Relaxed structures from a DFT study of a Ga vacancy near the interface of Al2O3 on GaN(0001)

They can include metastable forms and reference structures, such as a clean host or a free molecule. Learned potentials proposed many of the starting structures, and made any amorphous part.

A periodic cell (Al52Ga74H4N75O79, charge +3), relaxed in HSE06:
284
Lattice="11.4785 0 0 -0.4415 11.47 0 -0.3313 -0.3754 23.6772" pbc="T T T"
N 2.484 3.996 0.009
N 0.777 10.087 0.033
N 10.905 4.772 0.099
N 7.796 5.488 0.124
N 0.32 1.675 0.192
N 8.699 2.449 0.165
N 4.688 6.266 0.165
N 1.647 7.062 0.211
N 6.917 8.493 0.226
N 3.892 9.38 0.17
N 6.513 0.177 0.282
N 10.011 7.83 0.291
N 9.126 10.871 0.299
Ga 4.24 4.49 0.495
Ga 2.143 2.184 0.664
Ga 1.18 5.26 0.723
Ga 2.526 10.621 0.737
Ga 5.115 1.402 0.829
Ga 10.466 2.997 0.765
Ga 7.412 3.754 0.83
Ga 9.551 6.012 0.784
Ga 6.459 6.698 0.831
Ga 0.317 8.353 0.823
Ga 5.64 9.808 0.846
Ga 10.945 11.316 0.79
Ga 8.284 0.708 0.888
Ga 3.421 7.602 0.857
Ga 8.653 9.061 0.9
N 5.516 3.293 1.003
N 2.159 2.202 2.653
N 10.565 2.957 2.723
N 1.226 5.277 2.688
N 9.625 6.029 2.744
N 3.361 7.63 2.717
N 2.527 10.642 2.705
N 10.953 11.348 2.736
N 8.306 0.657 2.813
N 5.203 1.275 2.787
N 7.582 3.702 2.791
N 0.321 8.325 2.76
N 8.684 9.043 2.827
N 5.65 9.795 2.785
N 6.402 6.657 2.957
Ga 5.854 3.024 3.184
Ga 1.713 7.077 3.349
Ga 3.845 9.315 3.34
Ga 6.556 0.079 3.438
Ga 3.435 0.895 3.395
Ga 0.359 1.64 3.359
Ga 8.841 2.407 3.434
Ga 2.213 3.896 3.447
Ga 10.927 4.754 3.379
Ga 10.064 7.81 3.401
Ga 0.807 10.088 3.39
Ga 9.19 10.84 3.412
Ga 7.969 5.432 3.457
Ga 6.934 8.566 3.481
N 5.386 5.965 3.597
N 5.223 6.088 4.843
N 5.692 3.193 5.165
N 3.444 0.948 5.329
N 0.396 1.696 5.31
N 2.575 4.003 5.284
N 11.004 4.741 5.327
N 1.673 7.041 5.319
N 10.082 7.803 5.349
N 3.901 9.386 5.317
N 0.815 10.104 5.341
N 6.569 0.158 5.364
N 8.803 2.441 5.365
N 7.958 5.498 5.359
N 7.018 8.628 5.392
N 9.233 10.879 5.353
Ga 4.383 4.438 5.803
Ga 5.228 1.433 5.931
Ga 7.456 3.71 5.941
Ga -0.051 -0.082 6.008
Ga 8.338 0.66 6.004
Ga 2.132 2.187 6.009
Ga 10.56 2.959 6.006
Ga 1.252 5.285 6.018
Ga 9.703 6.02 6.01
Ga 6.723 6.842 5.964
Ga 3.232 7.796 6.026
Ga 0.331 8.344 5.999
Ga 8.803 9.114 6.013
Ga 5.662 9.873 6.016
Ga 2.551 10.665 5.996
N 4.357 4.545 7.74
N 8.33 0.667 7.936
N 5.207 1.466 7.87
N 2.132 2.219 7.935
N 10.56 2.959 7.946
N 7.444 3.739 7.874
N 9.653 6.025 7.935
N 6.572 6.82 7.862
N 3.453 7.584 7.88
N 0.38 8.32 7.94
N 8.803 9.096 7.944
N 5.658 9.888 7.936
N 2.56 10.635 7.928
N -0.039 -0.086 7.952
N 1.253 5.27 7.953
Ga 8.772 2.455 8.543
Ga 5.665 3.249 8.473
Ga 2.618 3.999 8.524
Ga 4.807 6.305 8.459
Ga 7.014 8.63 8.536
Ga 6.544 0.221 8.57
Ga 3.459 0.944 8.587
Ga 0.381 1.675 8.65
Ga 10.94 4.746 8.606
Ga 7.88 5.522 8.554
Ga 1.688 7.059 8.604
Ga 10.099 7.796 8.614
Ga 3.897 9.392 8.573
Ga 0.816 10.093 8.636
Ga 9.233 10.887 8.609
N 5.651 3.273 10.388
N 4.806 6.332 10.368
N 6.51 0.262 10.507
N 3.423 0.934 10.526
N 8.767 2.47 10.466
N 2.636 3.994 10.474
N 7.839 5.543 10.501
N 10.099 7.765 10.549
N 7.017 8.673 10.451
N 3.874 9.381 10.486
N 9.245 10.896 10.542
N 0.372 1.645 10.624
N 10.908 4.752 10.558
N 1.724 7.039 10.557
N 0.823 10.027 10.585
Ga 7.413 3.729 11.034
Ga 1.256 5.223 11.012
Ga 10.499 2.936 11.145
Ga 4.407 4.572 11.054
Ga 6.535 6.874 11.066
Ga 3.518 7.591 11.085
Ga 8.8 9.119 11.11
Ga 5.66 9.932 11.065
Ga 8.307 0.69 11.174
Ga 5.168 1.54 11.154
Ga 2.152 2.228 11.192
Ga 2.557 10.623 11.215
Ga 9.56 6.031 11.27
Ga 0.364 8.248 11.273
Ga -0.484 11.282 11.318
H 8.35 0.671 12.711
O 7.329 3.377 12.85
O 1.118 5.051 12.836
O 6.601 7.386 12.824
O 4.79 1.979 12.908
O 4.808 4.805 12.88
O 3.904 7.498 12.876
O 9.09 8.972 12.932
O 5.345 9.987 12.869
O 1.843 2.479 13.017
O 10.408 3.017 13.07
O 9.057 6.151 13.113
O -0.231 10.724 13.109
O 2.565 10.831 13.088
O 0.248 7.867 13.162
Al 5.613 3.33 13.708
Al 8.151 7.678 13.662
Al 0.52 3.607 13.774
Al 5.311 8.376 13.798
Al 8.736 2.906 13.863
Al 4.049 6.062 13.909
Al 0.857 6.398 13.943
Al 4.171 10.87 13.92
Al 10.581 9.216 14.082
Al 1.136 11.139 14.331
Al 2.845 2.407 14.495
O 8.65 1.344 14.745
O -0.275 5.251 14.827
O 2.45 6.207 14.756
O 6.971 8.63 14.838
O 4.102 3.64 14.938
Al 9.363 5.75 14.877
O 5.528 0.477 14.968
O 4.26 9.416 14.965
O 5.094 6.861 15.056
O 9.664 7.633 15.099
O 3.035 0.747 15.188
O 0.412 0.779 15.218
O 6.644 2.993 15.196
O 8.979 4.037 15.153
O 0.703 9.616 15.248
O 9.444 10.264 15.227
O 1.355 3.144 15.331
Al 10.136 0.521 15.379
Al 7.012 1.188 15.556
O 7.566 5.983 15.612
Al 7.957 9.652 15.923
Al 6.509 7.335 16.108
Al 7.469 4.258 16.212
Al 4.493 0.834 16.439
Al 2.433 6.523 16.491
O 7.237 11.102 16.533
Al 0.594 2.026 16.609
Al -0.138 5.127 16.629
Al 4.315 3.982 16.661
Al 4.075 9.174 16.651
O 10.297 1.539 16.822
O 0.74 6.603 16.833
O 2.607 8.231 16.87
Al 0.95 9.039 16.892
O 9.742 5.84 16.99
Al 9.606 7.625 16.993
O 7.963 8.288 17.072
O 6.118 1.444 17.172
O 3.768 2.375 17.172
O 5.895 4.616 17.23
O 5.333 8.076 17.347
O 3.18 5.2 17.416
O 3.957 10.773 17.45
O 0.095 3.638 17.523
O 10.737 8.907 17.465
O 8.45 3.851 17.757
Al 7.091 0.342 18.039
Al 9.442 2.447 18.03
O 1.489 1.404 18.125
O 1.525 9.852 18.487
Al 9.028 5.384 18.695
O 8.42 1.172 18.763
Al 3.068 2.245 18.756
Al 5.877 4.737 19.004
O 9.656 7.225 19.042
Al 5.056 7.719 19.055
Al 10.224 9.302 19.138
Al 1.482 -0.045 19.23
Al 2.904 5.325 19.334
Al 4.048 10.666 19.34
O 5.867 10.804 19.254
O -0.678 11.036 19.341
O 4.815 3.351 19.444
Al 0.242 3.482 19.375
O 2.114 3.641 19.435
O 4.631 6.043 19.401
O 1.623 6.634 19.445
O 3.72 8.825 19.441
O 8.641 10.135 19.427
O 10.492 2.211 19.47
O 10.632 4.95 19.511
O 3.366 0.654 19.606
Al 1.912 8.444 19.649
Al 9.797 0.507 19.698
O 7.462 5.211 19.7
Al -0.244 6.676 19.841
Al 7.061 9.708 19.913
O 6.466 8.109 19.968
O 0.08 8.512 20.105
Al 5.189 2.974 21.114
O 1.58 -0.257 21.152
O 0.477 3.597 21.305
O 3.016 5.158 21.267
O 3.961 10.639 21.309
O 9.229 0.645 21.434
O 6.584 2.089 21.531
O 2.017 8.655 21.467
O 3.534 2.351 21.609
O 8.862 3.84 21.608
O 5.718 4.694 21.615
Al 7.518 5.107 21.647
O 10.738 6.315 21.576
Al 3.191 0.479 21.666
Al 2.207 3.642 21.73
O 7.187 9.742 21.694
O 7.962 6.881 21.766
O 4.805 7.64 21.765
O 9.985 9.261 21.759
Al 0.456 9.595 21.759
Al 10.537 4.51 21.869
Al 6.594 8.051 21.921
Al 8.252 2.127 21.961
Al 4.437 5.913 21.951
Al 3.641 9.019 21.991
Al 9.581 7.523 22.14
Al 8.722 10.472 22.15
H 6.193 -0.209 22.939
H -0.033 1.278 22.85
H 1.312 6.735 22.872
N 3.1 0.531 23.658

A periodic cell (Al52Ga74H4N75O79, charge +3), relaxed in HSE06:
284
Lattice="11.4785 0 0 -0.4415 11.47 0 -0.3313 -0.3754 23.6772" pbc="T T T"
N 2.482 3.998 0.01
N 0.775 10.089 0.034
N 10.904 4.774 0.1
N 7.794 5.49 0.125
N 0.318 1.678 0.193
N 8.698 2.451 0.166
N 4.686 6.268 0.166
N 1.645 7.065 0.212
N 6.915 8.495 0.227
N 3.89 9.382 0.171
N 6.512 0.179 0.283
N 10.01 7.831 0.292
N 9.124 10.873 0.3
Ga 4.239 4.492 0.496
Ga 2.142 2.186 0.666
Ga 1.178 5.262 0.724
Ga 2.524 10.623 0.739
Ga 5.114 1.404 0.83
Ga 10.464 2.999 0.766
Ga 7.41 3.756 0.83
Ga 9.549 6.014 0.786
Ga 6.458 6.7 0.832
Ga 0.315 8.356 0.823
Ga 5.638 9.81 0.847
Ga 10.943 11.318 0.791
Ga 8.283 0.71 0.889
Ga 3.42 7.604 0.858
Ga 8.651 9.063 0.901
N 5.515 3.295 1.004
N 2.158 2.204 2.654
N 10.564 2.959 2.724
N 1.224 5.28 2.689
N 9.623 6.031 2.745
N 3.359 7.632 2.718
N 2.525 10.645 2.706
N 10.952 11.35 2.737
N 8.304 0.659 2.814
N 5.201 1.277 2.788
N 7.581 3.704 2.792
N 0.319 8.327 2.762
N 8.682 9.045 2.828
N 5.649 9.797 2.786
N 6.4 6.659 2.958
Ga 5.853 3.026 3.186
Ga 3.844 9.317 3.341
Ga 6.554 0.081 3.44
Ga 3.433 0.897 3.396
Ga 0.357 1.643 3.361
Ga 8.84 2.409 3.435
Ga 2.212 3.898 3.448
Ga 10.925 4.756 3.38
Ga 1.712 7.079 3.35
Ga 10.063 7.812 3.402
Ga 0.806 10.09 3.391
Ga 9.188 10.842 3.413
Ga 7.968 5.434 3.458
Ga 6.932 8.568 3.482
N 5.384 5.967 3.599
N 5.222 6.09 4.845
N 5.69 3.195 5.166
N 3.442 0.95 5.33
N 0.395 1.698 5.311
N 2.574 4.005 5.285
N 11.002 4.743 5.329
N 1.672 7.043 5.321
N 10.081 7.805 5.35
N 3.9 9.388 5.318
N 0.814 10.106 5.342
N 6.567 0.16 5.365
N 8.801 2.443 5.366
N 7.957 5.5 5.361
N 7.016 8.63 5.393
N 9.232 10.881 5.354
Ga 4.382 4.44 5.804
Ga 5.227 1.435 5.932
Ga 7.455 3.712 5.942
Ga -0.052 -0.08 6.009
Ga 8.336 0.662 6.005
Ga 2.131 2.189 6.01
Ga 10.559 2.961 6.007
Ga 1.251 5.287 6.019
Ga 9.702 6.022 6.011
Ga 6.721 6.844 5.965
Ga 3.23 7.798 6.027
Ga 0.33 8.346 6
Ga 8.801 9.116 6.014
Ga 5.661 9.876 6.017
Ga 2.549 10.667 5.997
N 4.355 4.547 7.741
N 8.329 0.669 7.937
N 5.206 1.468 7.871
N 2.13 2.222 7.936
N 10.558 2.961 7.947
N 7.442 3.741 7.875
N 9.652 6.027 7.936
N 6.571 6.822 7.863
N 3.452 7.586 7.881
N 0.379 8.322 7.941
N 8.801 9.098 7.945
N 5.657 9.889 7.937
N 2.559 10.637 7.929
N -0.04 -0.084 7.953
N 1.251 5.272 7.955
Ga 8.771 2.458 8.544
Ga 5.664 3.251 8.475
Ga 2.617 4.001 8.525
Ga 4.806 6.307 8.46
Ga 7.013 8.632 8.537
Ga 6.542 0.223 8.571
Ga 3.457 0.946 8.588
Ga 10.938 4.748 8.607
Ga 7.878 5.524 8.555
Ga 1.686 7.061 8.606
Ga 10.098 7.798 8.615
Ga 3.896 9.394 8.574
Ga 0.815 10.095 8.637
Ga 9.232 10.889 8.61
Ga 0.379 1.677 8.651
N 5.65 3.275 10.389
N 4.805 6.334 10.369
N 6.508 0.264 10.507
N 3.421 0.936 10.528
N 8.765 2.472 10.467
N 2.634 3.996 10.475
N 7.838 5.545 10.501
N 7.015 8.675 10.452
N 3.873 9.383 10.487
N 9.244 10.899 10.543
N 0.371 1.647 10.626
N 10.907 4.754 10.559
N 1.722 7.041 10.559
N 10.098 7.767 10.55
N 0.822 10.029 10.586
Ga 7.411 3.731 11.035
Ga 1.254 5.226 11.013
Ga 10.497 2.938 11.146
Ga 4.406 4.574 11.055
Ga 6.534 6.876 11.067
Ga 3.517 7.593 11.086
Ga 8.799 9.121 11.11
Ga 5.658 9.933 11.066
Ga 8.305 0.692 11.174
Ga 5.167 1.542 11.155
Ga 2.151 2.23 11.195
Ga 2.556 10.626 11.216
Ga 9.559 6.033 11.272
Ga 0.363 8.251 11.274
Ga -0.486 11.284 11.318
H 8.348 0.672 12.712
O 1.117 5.053 12.837
O 6.599 7.388 12.825
O 4.79 1.981 12.908
O 7.327 3.381 12.851
O 4.805 4.807 12.881
O 3.902 7.499 12.877
O 9.089 8.973 12.933
O 5.344 9.987 12.87
O 1.841 2.482 13.02
O 10.405 3.019 13.071
O 9.056 6.152 13.115
O -0.232 10.726 13.11
O 2.564 10.834 13.089
O 0.246 7.87 13.164
Al 5.611 3.333 13.709
Al 8.15 7.68 13.664
Al 0.516 3.611 13.775
Al 5.309 8.376 13.799
Al 8.733 2.908 13.864
Al 4.045 6.063 13.912
Al 0.854 6.4 13.944
Al 4.171 10.87 13.92
Al 10.579 9.219 14.083
Al 1.134 11.143 14.332
Al 2.839 2.411 14.5
O 8.646 1.345 14.745
O -0.278 5.253 14.827
O 2.447 6.211 14.759
O 6.97 8.631 14.84
O 4.099 3.643 14.94
Al 9.361 5.752 14.879
O 5.524 0.478 14.969
O 4.258 9.417 14.966
O 5.093 6.862 15.057
O 9.663 7.635 15.1
O 0.407 0.783 15.217
O 3.029 0.752 15.192
O 6.641 2.994 15.197
O 8.977 4.038 15.155
O 0.702 9.622 15.249
O 9.442 10.265 15.228
O 1.35 3.148 15.334
Al 10.131 0.522 15.38
Al 7.009 1.189 15.557
O 7.564 5.984 15.611
Al 7.955 9.652 15.925
Al 6.507 7.336 16.109
Al 7.467 4.26 16.213
Al 4.49 0.836 16.44
Al 2.427 6.522 16.495
O 7.234 11.103 16.534
Al 0.589 2.026 16.61
Al -0.143 5.123 16.63
Al 4.314 3.984 16.663
Al 4.072 9.174 16.651
O 10.293 1.536 16.824
O 0.737 6.595 16.843
O 2.601 8.233 16.87
Al 0.949 9.051 16.894
O 9.738 5.84 16.989
Al 9.606 7.626 16.995
O 7.962 8.289 17.073
O 6.114 1.444 17.172
O 3.766 2.377 17.173
O 5.893 4.619 17.231
O 5.33 8.077 17.347
O 3.18 5.202 17.419
O 3.953 10.774 17.45
O 0.087 3.635 17.525
O 10.737 8.909 17.466
O 8.447 3.851 17.759
Al 7.089 0.344 18.04
Al 9.44 2.448 18.032
O 1.486 1.406 18.127
O 1.524 9.857 18.49
Al 9.026 5.385 18.695
O 8.417 1.173 18.765
Al 3.065 2.247 18.757
Al 5.875 4.739 19.006
O 9.656 7.226 19.04
Al 5.053 7.721 19.056
Al 10.223 9.304 19.139
Al 1.479 -0.042 19.233
Al 2.903 5.327 19.335
Al 4.045 10.668 19.34
O 5.864 10.805 19.254
O -0.68 11.037 19.343
O 4.813 3.353 19.446
Al 0.24 3.482 19.377
O 2.111 3.643 19.435
O 4.63 6.045 19.404
O 1.623 6.636 19.448
O 3.718 8.827 19.441
O 8.64 10.136 19.427
O 10.489 2.212 19.473
O 10.63 4.951 19.512
O 3.364 0.657 19.607
Al 9.795 0.508 19.699
O 7.461 5.213 19.701
Al 1.91 8.445 19.651
Al -0.244 6.677 19.84
Al 7.059 9.71 19.913
O 6.464 8.11 19.969
O 0.079 8.514 20.105
Al 5.187 2.976 21.115
O 1.578 -0.254 21.154
O 0.475 3.599 21.307
O 3.014 5.159 21.268
O 3.959 10.641 21.309
O 9.226 0.647 21.436
O 6.582 2.091 21.532
O 2.015 8.659 21.468
O 3.532 2.353 21.61
O 8.86 3.842 21.609
O 5.716 4.696 21.616
Al 7.517 5.109 21.647
O 10.736 6.317 21.576
Al 3.19 0.481 21.667
Al 2.205 3.644 21.732
O 7.185 9.744 21.695
O 7.96 6.883 21.767
O 4.803 7.642 21.767
O 9.984 9.263 21.76
Al 0.454 9.598 21.761
Al 10.535 4.512 21.87
Al 6.592 8.052 21.922
Al 8.25 2.129 21.962
Al 4.435 5.915 21.951
Al 3.639 9.021 21.993
Al 9.58 7.524 22.141
Al 8.72 10.473 22.151
H 6.191 -0.207 22.94
H -0.034 1.28 22.851
H 1.31 6.737 22.872
N 3.098 0.533 23.66

A periodic cell (Al52Ga74H4N75O79, charge +2, net moment 1 μB), relaxed in HSE06:
284
Lattice="11.4785 0 0 -0.4415 11.47 0 -0.3313 -0.3754 23.6772" pbc="T T T"
N 2.472 4.005 0.014
N 0.768 10.095 0.033
N 10.893 4.781 0.111
N 7.777 5.505 0.137
N 0.311 1.684 0.199
N 8.69 2.459 0.168
N 4.672 6.28 0.178
N 1.632 7.069 0.209
N 6.903 8.498 0.234
N 3.884 9.394 0.168
N 6.504 0.19 0.287
N 9.999 7.837 0.295
N 9.116 10.877 0.305
Ga 4.229 4.502 0.506
Ga 2.136 2.193 0.678
Ga 1.169 5.268 0.738
Ga 2.519 10.634 0.743
Ga 5.11 1.423 0.839
Ga 10.455 3.004 0.778
Ga 7.398 3.766 0.841
Ga 9.532 6.021 0.807
Ga 0.306 8.361 0.83
Ga 10.936 11.323 0.8
Ga 8.275 0.718 0.897
N 5.514 3.303 0.946
Ga 6.434 6.709 0.885
Ga 3.404 7.619 0.861
Ga 8.638 9.065 0.915
Ga 5.631 9.822 0.854
N 2.15 2.217 2.66
N 10.553 2.963 2.729
N 1.215 5.28 2.692
N 3.32 7.678 2.708
N 2.516 10.668 2.701
N 10.943 11.354 2.74
N 8.3 0.67 2.818
N 5.195 1.321 2.797
N 7.563 3.717 2.798
N 9.599 6.031 2.759
N 0.301 8.334 2.76
N 8.66 9.043 2.837
N 5.643 9.825 2.783
N 6.357 6.661 3.015
Ga 5.842 3.068 3.241
Ga 3.84 9.346 3.346
Ga 6.545 0.103 3.443
Ga 3.429 0.912 3.407
Ga 0.351 1.648 3.367
Ga 8.827 2.424 3.442
Ga 10.909 4.763 3.388
Ga 1.695 7.083 3.358
Ga 10.049 7.812 3.414
Ga 0.803 10.093 3.393
Ga 9.176 10.84 3.42
Ga 2.22 3.912 3.465
Ga 7.902 5.468 3.468
Ga 6.894 8.553 3.491
N 5.271 5.972 3.654
N 5.01 6.254 5.03
N 5.694 3.206 5.201
N 3.448 0.93 5.338
N 0.4 1.692 5.315
N 2.593 3.994 5.297
N 11.004 4.74 5.332
N 1.714 7.031 5.311
N 3.916 9.373 5.306
N 0.823 10.099 5.336
N 6.572 0.166 5.367
N 8.805 2.443 5.372
N 7.944 5.502 5.377
N 10.108 7.801 5.356
N 7.022 8.609 5.403
N 9.235 10.873 5.358
Ga 4.408 4.495 5.828
Ga 3.495 7.575 5.819
Ga 5.226 1.437 5.94
Ga -0.041 -0.094 6.003
Ga 8.341 0.658 6.005
Ga 2.146 2.18 6.009
Ga 10.566 2.958 6.007
Ga 7.461 3.717 5.955
Ga 1.266 5.288 6.004
Ga 9.695 6.022 6.007
Ga 6.666 6.813 5.976
Ga 0.396 8.32 5.986
Ga 8.808 9.096 6.009
Ga 5.667 9.867 6.002
Ga 2.575 10.611 5.987
N 4.367 4.524 7.774
N 3.497 7.548 7.793
N 8.339 0.66 7.94
N 5.216 1.455 7.88
N 2.141 2.204 7.939
N 10.568 2.951 7.95
N 7.454 3.73 7.891
N 1.266 5.257 7.946
N 9.665 6.016 7.936
N 6.591 6.809 7.888
N 0.4 8.308 7.932
N 8.817 9.087 7.944
N 5.673 9.879 7.928
N 2.573 10.618 7.923
N -0.029 -0.096 7.95
Ga 8.781 2.447 8.545
Ga 5.672 3.238 8.482
Ga 2.629 3.986 8.52
Ga 4.816 6.297 8.462
Ga 1.742 7.056 8.543
Ga 7.026 8.619 8.527
Ga 3.903 9.342 8.517
Ga 6.549 0.206 8.565
Ga 3.468 0.922 8.579
Ga 0.391 1.664 8.642
Ga 10.956 4.743 8.596
Ga 7.893 5.518 8.557
Ga 10.121 7.787 8.599
Ga 0.831 10.079 8.619
Ga 9.243 10.877 8.6
N 5.661 3.261 10.401
N 4.817 6.321 10.377
N 7.027 8.665 10.449
N 6.518 0.253 10.506
N 3.432 0.922 10.525
N 8.776 2.46 10.472
N 2.643 3.982 10.476
N 7.851 5.533 10.508
N 1.741 7.03 10.526
N 10.11 7.756 10.542
N 3.882 9.364 10.454
N 9.255 10.889 10.537
N 0.38 1.635 10.622
N 10.919 4.744 10.555
N 0.833 10.019 10.576
Ga 7.422 3.72 11.034
Ga 1.268 5.222 10.994
Ga 5.66 9.919 11.045
Ga 10.51 2.929 11.137
Ga 4.414 4.562 11.051
Ga 6.545 6.867 11.058
Ga 3.527 7.582 11.071
Ga 8.811 9.11 11.096
Ga 8.315 0.677 11.17
Ga 5.175 1.528 11.153
Ga 2.161 2.217 11.183
Ga 0.381 8.235 11.246
Ga 2.571 10.607 11.195
Ga 9.572 6.024 11.262
Ga -0.474 11.271 11.305
H 8.359 0.656 12.709
O 1.126 5.047 12.827
O 6.601 7.38 12.822
O 4.793 1.967 12.914
O 7.335 3.37 12.854
O 4.808 4.797 12.885
O 3.902 7.497 12.871
O 9.095 8.967 12.925
O 5.341 9.982 12.855
O 1.85 2.471 13.013
O 10.418 3.013 13.07
O 9.062 6.15 13.113
O 0.255 7.863 13.149
O -0.227 10.72 13.104
O 2.569 10.825 13.078
Al 5.617 3.324 13.706
Al 8.152 7.676 13.651
Al 0.532 3.602 13.764
Al 5.31 8.376 13.786
Al 8.747 2.904 13.859
Al 4.05 6.062 13.903
Al 0.861 6.394 13.929
Al 4.175 10.871 13.91
Al 10.586 9.21 14.067
Al 1.141 11.132 14.319
Al 2.854 2.399 14.486
O 8.655 1.345 14.746
O -0.27 5.254 14.825
O 2.451 6.206 14.753
O 6.973 8.63 14.832
O 4.106 3.63 14.941
Al 9.366 5.752 14.874
O 5.536 0.469 14.968
O 4.264 9.417 14.959
O 5.093 6.861 15.054
O 9.668 7.634 15.097
O 3.042 0.741 15.184
O 0.419 0.774 15.213
O 6.644 2.99 15.2
O 8.981 4.038 15.15
O 0.707 9.613 15.243
O 9.447 10.262 15.219
O 1.362 3.14 15.326
Al 10.142 0.517 15.373
Al 7.016 1.187 15.555
O 7.565 5.982 15.612
Al 7.961 9.65 15.914
Al 6.509 7.337 16.102
Al 7.47 4.257 16.211
Al 4.497 0.831 16.437
Al 2.432 6.52 16.488
O 7.243 11.099 16.531
Al 0.598 2.023 16.603
Al -0.14 5.128 16.627
Al 4.076 9.173 16.644
Al 4.317 3.978 16.662
O 10.303 1.533 16.818
O 0.741 6.599 16.842
O 2.607 8.231 16.864
Al 0.95 9.041 16.889
O 9.74 5.842 16.984
Al 9.607 7.627 16.991
O 7.964 8.289 17.065
O 6.121 1.438 17.171
O 3.772 2.37 17.175
O 5.896 4.612 17.233
O 5.334 8.079 17.343
O 3.18 5.198 17.411
O 3.957 10.771 17.447
O 0.088 3.633 17.516
O 10.737 8.911 17.462
O 8.453 3.849 17.754
Al 7.097 0.339 18.038
Al 9.452 2.449 18.024
O 1.489 1.403 18.12
O 1.521 9.853 18.485
Al 9.023 5.387 18.692
O 8.426 1.174 18.756
Al 3.066 2.248 18.759
Al 5.874 4.741 19.008
O 9.653 7.232 19.033
Al 5.053 7.724 19.054
Al 10.219 9.304 19.137
Al 1.48 -0.043 19.229
Al 2.905 5.326 19.335
Al 4.046 10.67 19.34
O 5.867 10.806 19.254
O -0.682 11.038 19.34
O 4.806 3.359 19.45
Al 0.239 3.492 19.375
O 2.106 3.647 19.424
O 4.627 6.048 19.389
O 1.623 6.637 19.449
O 3.716 8.83 19.436
O 8.636 10.137 19.422
O 10.495 2.215 19.471
O 10.634 4.96 19.492
O 3.362 0.655 19.601
Al 9.795 0.511 19.701
O 7.461 5.215 19.698
Al 1.908 8.447 19.651
Al -0.249 6.679 19.839
Al 7.058 9.709 19.919
O 6.46 8.113 19.97
O 0.076 8.514 20.103
O 1.576 -0.251 21.149
Al 5.179 2.986 21.124
O 0.471 3.616 21.305
O 3.018 5.159 21.268
O 3.955 10.645 21.306
O 9.221 0.65 21.435
O 6.581 2.1 21.516
O 2.012 8.665 21.465
O 3.519 2.356 21.6
O 8.856 3.851 21.614
O 5.711 4.708 21.613
O 10.723 6.318 21.571
Al 3.184 0.485 21.675
Al 2.199 3.651 21.747
Al 7.51 5.117 21.666
O 7.182 9.745 21.697
O 7.954 6.889 21.766
O 4.796 7.646 21.764
O 9.978 9.267 21.756
Al 0.45 9.602 21.765
Al 10.529 4.517 21.892
Al 6.584 8.055 21.938
Al 8.244 2.135 21.968
Al 4.429 5.921 21.971
Al 3.635 9.028 21.997
Al 9.572 7.528 22.148
Al 8.716 10.477 22.16
H 6.18 -0.19 22.944
H -0.04 1.286 22.858
H 1.294 6.736 22.87
N 3.092 0.542 23.66
